Relaxed surfaces of BiRu3O9 (P3c1)

Miller indices refer to the conventional cell with roughly a = 5.3 Å, c = 13.2 Å. A slab's termination, or an adsorbate's site, needn't be the most stable one. Unless it was free, the lattice is the bulk crystal's, which may come from another functional.

A (10-10) slab (6 Bi, 54 O and 18 Ru atoms), relaxed in r2SCAN+rVV10 with the first 26 atoms held:
78
Lattice="5.3128 0 0 0 13.0069 0 0 0 27.5472" pbc="T T F"
O 4.192 3.27 11.831
O 1.121 9.774 11.831
Ru 2.656 4.459 12.24
Ru 2.656 10.962 12.24
O 0.447 1.163 12.282
O 4.866 7.666 12.282
O 1.034 5.355 12.653
O 4.278 11.859 12.653
O 3.825 5.355 13.439
O 1.488 11.859 13.439
Ru 0 0.086 13.774
O 2.243 3.27 13.775
Bi 0 3.43 13.774
Ru 0 6.59 13.774
O 3.07 9.774 13.775
Bi 0 9.933 13.774
O 3.798 1.163 14.133
O 1.515 7.666 14.133
O 1.068 1.163 14.907
O 4.244 7.666 14.907
O 0.454 5.355 15.23
O 4.859 11.859 15.23
Ru 2.656 2.084 15.308
Ru 2.656 8.588 15.308
O 4.19 3.27 15.716
O 1.122 9.774 15.716
O 0.508 4.486 6.472
O 4.804 10.989 6.473
O 3.108 1.032 7.831
O 2.204 7.534 7.83
Ru 0.003 4.75 8.03
Ru 5.309 11.253 8.03
O 3.476 5.133 8.132
O 1.836 11.637 8.132
Bi 2.607 2.932 8.896
Bi 2.706 9.435 8.895
O 4.785 3.247 9.083
O 0.529 9.75 9.083
Ru 2.654 0.008 9.286
O 0.983 5.554 9.296
Ru 2.658 6.512 9.285
O 4.329 12.057 9.296
O 1.048 1.107 9.488
O 4.265 7.611 9.488
O 3.544 1.405 10.348
O 1.769 7.909 10.348
Ru 0.007 2.115 10.737
Ru 5.306 8.618 10.737
O 3.075 5.51 10.833
O 2.237 12.013 10.833
O 1.573 3.289 10.948
O 3.74 9.793 10.948
O 1.566 3.26 16.593
O 3.747 9.763 16.593
O 3.085 1.068 16.745
O 2.228 7.571 16.745
Ru 5.305 4.439 16.817
Ru 0.008 10.943 16.817
O 3.543 5.162 17.194
O 1.77 11.666 17.194
O 1.04 5.451 18.046
O 4.273 11.955 18.046
Ru 2.663 0.038 18.277
O 0.982 0.982 18.298
Ru 2.65 6.541 18.276
O 4.331 7.485 18.298
O 4.775 3.307 18.476
O 0.537 9.81 18.476
Bi 2.593 3.599 18.637
Bi 2.72 10.103 18.637
O 3.472 1.419 19.439
O 1.842 7.922 19.439
Ru 5.312 1.818 19.543
Ru 0.002 8.32 19.542
O 3.078 5.491 19.72
O 2.236 11.995 19.721
O 0.501 2.1 21.098
O 4.813 8.603 21.098

A (11-20) slab (8 Bi, 72 O and 24 Ru atoms), relaxed in r2SCAN+rVV10 with the first 40 atoms held:
104
Lattice="9.2021 0 0 0 13.0069 0 0 0 24.7662" pbc="T T F"
O 4.6 3.27 10.642
O 1.492 7.666 10.608
O 7.746 11.859 10.601
Ru 0 0.086 11.055
Ru 3.067 2.084 11.055
Bi 0 3.43 11.055
Ru 6.135 4.459 11.055
Ru 0 6.59 11.055
Ru 3.067 8.588 11.055
Bi 0 9.933 11.055
Ru 6.135 10.962 11.055
O 1.492 1.163 11.502
O 7.746 5.355 11.508
O 4.6 9.774 11.468
O 8.069 1.163 12.123
O 1.121 5.355 12.089
O 4.242 1.163 12.196
O 4.936 5.355 12.223
O 1.943 9.774 12.175
O 7.26 9.774 12.177
O 0.335 11.859 12.543
O 2.659 3.27 12.589
O 6.544 3.27 12.591
O 3.468 7.666 12.643
O 8.843 7.666 12.57
O 5.722 11.859 12.677
O 9.201 3.27 13.298
O 6.093 7.666 13.264
O 3.145 11.859 13.258
Ru 4.601 0.086 13.711
Ru 7.668 2.084 13.711
Bi 4.601 3.43 13.711
Ru 1.534 4.459 13.711
Ru 4.601 6.59 13.711
Ru 7.668 8.588 13.711
Bi 4.601 9.933 13.711
Ru 1.534 10.962 13.711
O 9.201 9.774 14.125
O 6.093 1.163 14.158
O 3.145 5.355 14.165
O 7.93 8.881 6.879
O 5.008 12.83 6.956
O 6.646 3.12 7.205
O 2.502 3.22 7.198
O 0.194 12.327 7.387
O 3.414 7.656 7.558
Bi 4.414 9.584 7.865
O 9.177 3.224 7.973
O 2.915 11.734 7.95
O 5.843 7.813 8.109
Ru 1.186 11.344 8.315
Ru 7.63 2.232 8.426
Bi 4.664 3.196 8.391
Ru 1.534 4.167 8.35
Ru 7.535 8.707 8.5
O 3.109 5.26 8.569
Ru 4.549 12.963 8.579
Ru 4.41 6.579 8.672
O 0.216 9.817 8.764
O 5.948 1.335 8.901
O 6.337 9.997 9.203
O 3.343 1.292 9.263
O 5.716 5.231 9.337
O 3.007 9.572 9.438
O 8.828 1.121 9.554
O 0.347 5.377 9.593
O 1.946 3.322 9.967
O 7.283 3.257 9.952
O 8.055 7.75 9.985
O 1.19 11.816 10.101
O 4.99 12.046 10.065
O 4.249 7.271 10.315
O 8.849 0.766 14.451
O 5.791 5.314 14.666
O 0.39 5.543 14.702
O 3.453 1.247 14.782
O 2.681 9.76 14.814
O 6.547 9.826 14.799
O 4.226 7.624 15.212
O 4.947 11.88 15.173
O 7.609 3.067 15.327
O 1.115 11.735 15.43
O 7.944 7.795 15.503
O 1.736 3.494 15.564
O 1.345 7.839 15.866
O 4.817 3.315 16.003
Ru 9.01 0.076 16.094
Ru 9.149 6.461 16.187
O 7.709 11.764 16.196
Ru 2.933 2.203 16.267
Ru 3.029 8.736 16.34
Bi 0.063 9.701 16.375
Ru 6.135 10.671 16.416
Ru 5.785 4.842 16.452
O 1.242 1.31 16.657
O 7.515 5.226 16.817
O 4.576 9.727 16.793
Bi 9.015 3.081 16.902
O 8.016 1.153 17.209
O 4.794 5.827 17.38
O 2.045 9.626 17.56
O 7.103 9.725 17.57
O 0.403 6.331 17.811
O 3.327 2.374 17.888

A (10-12) slab (6 Bi, 54 O and 18 Ru atoms, net moment 1.7 μB), relaxed in r2SCAN+rVV10 with the first 30 atoms held:
78
Lattice="5.3128 0 0 0 15.9329 0 0 0 25.9515" pbc="T T F"
O 3.777 6.444 10.986
O 4.192 14.41 10.986
O 3.11 0.873 11.209
O 4.859 8.84 11.209
O 4.172 3.394 11.648
O 3.798 11.36 11.648
Ru 0 7.178 12.007
Ru 2.656 15.144 12.007
O 1.588 2.947 12.28
O 1.068 10.913 12.28
O 0.413 5.321 12.573
O 2.243 13.287 12.573
Bi 2.656 5.452 12.665
Bi 0 13.418 12.665
O 1.622 7.671 12.862
O 1.034 15.638 12.862
Ru 0 3.467 13.139
Ru 2.656 11.434 13.139
O 4.144 7.217 13.503
O 3.825 15.184 13.503
O 4.866 1.805 13.894
O 3.103 9.772 13.894
O 3.779 4.2 14.158
O 4.19 12.166 14.158
Ru 0 0.065 14.489
Ru 2.656 8.031 14.489
O 1.121 3.786 14.742
O 1.536 11.753 14.742
O 2.203 6.183 14.965
O 0.454 14.149 14.965
O 0.426 2.271 7.131
O 2.229 10.249 7.132
O 1.674 5.783 7.871
O 0.984 13.751 7.87
Bi 0.17 7.197 8.32
Bi 2.488 15.168 8.318
O 4.277 5.498 8.507
O 3.693 13.467 8.506
Ru 5.16 1.763 8.622
O 3.13 7.928 8.593
Ru 2.803 9.731 8.619
O 4.836 15.889 8.596
O 3.503 2.367 9.011
O 4.451 10.35 9.019
Ru 2.719 5.976 9.393
Ru 5.252 13.946 9.391
O 0.959 1.947 9.989
O 1.681 9.908 9.978
O 2.222 4.431 10.232
O 1.06 6.902 10.246
O 0.437 12.397 10.228
O 1.597 14.871 10.243
Ru 2.625 2.592 10.771
Ru 0.024 10.566 10.775
O 1.123 9.1 15.209
O 1.485 1.053 15.285
Ru 2.708 4.465 15.709
Ru 5.27 12.5 15.739
O 3.262 2.65 16.221
O 4.47 0.38 16.266
O 3.404 8.401 16.292
Bi 0.1 2.674 16.408
Bi 2.442 10.635 16.424
O 4.655 10.708 16.382
O 0.43 6.987 16.467
Ru 5.223 8.802 16.558
Ru 2.663 0.774 16.669
O 3.878 13.136 16.83
O 4.27 4.741 16.93
O 1.83 14.997 16.868
O 1.581 4.568 17.348
O 1.184 12.49 17.298
Ru 0.23 5.772 17.762
Ru 2.535 13.69 17.906
O 0.714 9.125 18.037
O 2.163 1.27 18.217
O 5.302 6.192 19.354
O 2.56 13.978 19.543

A (10-12) slab (6 Bi, 54 O and 18 Ru atoms, net moment 0.2 μB), relaxed in r2SCAN+rVV10 with the first 30 atoms held:
78
Lattice="5.3128 0 0 0 15.9329 0 0 0 25.9515" pbc="T T F"
O 3.777 6.444 10.986
O 4.192 14.41 10.986
O 3.11 0.873 11.209
O 4.859 8.84 11.209
O 4.172 3.394 11.648
O 3.798 11.36 11.648
Ru 0 7.178 12.007
Ru 2.656 15.144 12.007
O 1.588 2.947 12.28
O 1.068 10.913 12.28
O 0.413 5.321 12.573
O 2.243 13.287 12.573
Bi 2.656 5.452 12.665
Bi 0 13.418 12.665
O 1.622 7.671 12.862
O 1.034 15.638 12.862
Ru 0 3.467 13.139
Ru 2.656 11.434 13.139
O 4.144 7.217 13.503
O 3.825 15.184 13.503
O 4.866 1.805 13.894
O 3.103 9.772 13.894
O 3.779 4.2 14.158
O 4.19 12.166 14.158
Ru 0 0.065 14.489
Ru 2.656 8.031 14.489
O 1.121 3.786 14.742
O 1.536 11.753 14.742
O 2.203 6.183 14.965
O 0.454 14.149 14.965
O 0.436 2.295 7.144
O 2.223 10.258 7.142
O 1.673 5.789 7.87
O 0.986 13.756 7.869
Bi 0.167 7.201 8.323
Bi 2.49 15.171 8.322
O 4.275 5.5 8.505
O 3.695 13.47 8.505
Ru 5.169 1.767 8.625
O 3.127 7.928 8.594
Ru 2.801 9.732 8.625
O 4.843 15.895 8.593
O 3.515 2.377 9.021
O 4.452 10.347 9.022
Ru 2.717 5.977 9.392
Ru 5.254 13.945 9.391
O 0.963 1.94 9.999
O 1.69 9.906 9.995
O 2.217 4.428 10.222
O 1.059 6.901 10.246
O 0.44 12.397 10.224
O 1.599 14.868 10.245
Ru 2.633 2.6 10.778
Ru 0.023 10.567 10.778
O 1.126 9.12 15.175
O 1.495 1.044 15.261
Ru 2.692 4.476 15.723
Ru 5.271 12.498 15.743
O 4.425 0.294 16.234
O 3.256 2.663 16.205
O 0.336 6.947 16.288
O 3.38 8.413 16.284
Bi 2.442 10.631 16.434
O 4.662 10.709 16.402
Bi 0.11 2.78 16.479
Ru 5.217 8.781 16.5
Ru 2.659 0.775 16.645
O 3.879 13.134 16.833
O 1.838 15.001 16.841
O 4.296 4.714 16.889
O 1.505 4.545 17.292
O 1.188 12.5 17.302
Ru 0.189 5.891 17.73
Ru 2.537 13.704 17.899
O 0.752 9.01 17.977
O 2.126 1.314 18.167
O 0.013 6.247 19.335
O 2.569 14.026 19.529

A (0001) slab (4 Bi, 36 O and 12 Ru atoms, net moment 1.3 μB), relaxed in r2SCAN+rVV10 with the first 24 atoms held:
52
Lattice="5.3128 0 0 0 9.2021 0 0 0 27.4669" pbc="T T F"
O 0.447 1.492 11.626
O 3.725 3.468 11.626
O 1.141 4.242 11.626
O 3.103 6.093 11.626
O 1.068 8.069 11.626
O 3.798 8.843 11.626
Ru 0 3.067 12.548
Ru 2.656 7.668 12.548
O 4.192 1.943 13.733
O 1.534 2.659 13.733
O 4.899 4.6 13.733
O 1.536 6.544 13.733
O 4.19 7.26 13.733
O 2.243 9.201 13.733
Bi 0 0 13.893
Bi 2.656 4.601 13.893
Ru 2.656 1.534 14.922
Ru 0 6.135 14.922
O 3.825 0.335 15.819
O 1.034 1.121 15.819
O 3.11 3.145 15.819
O 1.168 4.936 15.819
O 3.691 5.722 15.819
O 0.454 7.746 15.819
O 4.198 6.309 6.902
Bi 0.731 0.015 7.305
O 2.514 1.2 7.256
O 1.381 7.169 7.292
Bi 2.488 5.231 7.386
Ru 5.232 6.331 8.484
O 4.627 1.234 9.099
Ru 2.848 1.562 9.099
O 3.985 4.971 9.075
O 2.151 3.207 9.196
O 4.767 7.925 9.196
O 1.601 0.177 9.318
O 1.579 5.73 9.352
Ru 0.017 0.007 10.571
Ru 2.618 4.618 10.559
Ru 0.016 9.191 17.041
Ru 2.535 4.514 17.086
O 1.591 3.393 18.041
O 4.884 1.488 18.118
O 4.287 7.926 18.113
O 4.181 4.261 18.189
O 2.085 6.053 18.202
O 1.544 8.889 18.168
Ru 2.656 7.63 18.788
Ru 4.624 2.856 19.208
O 3.183 2.419 19.992
O 0.427 3.17 20.415
O 2.689 7.677 20.462
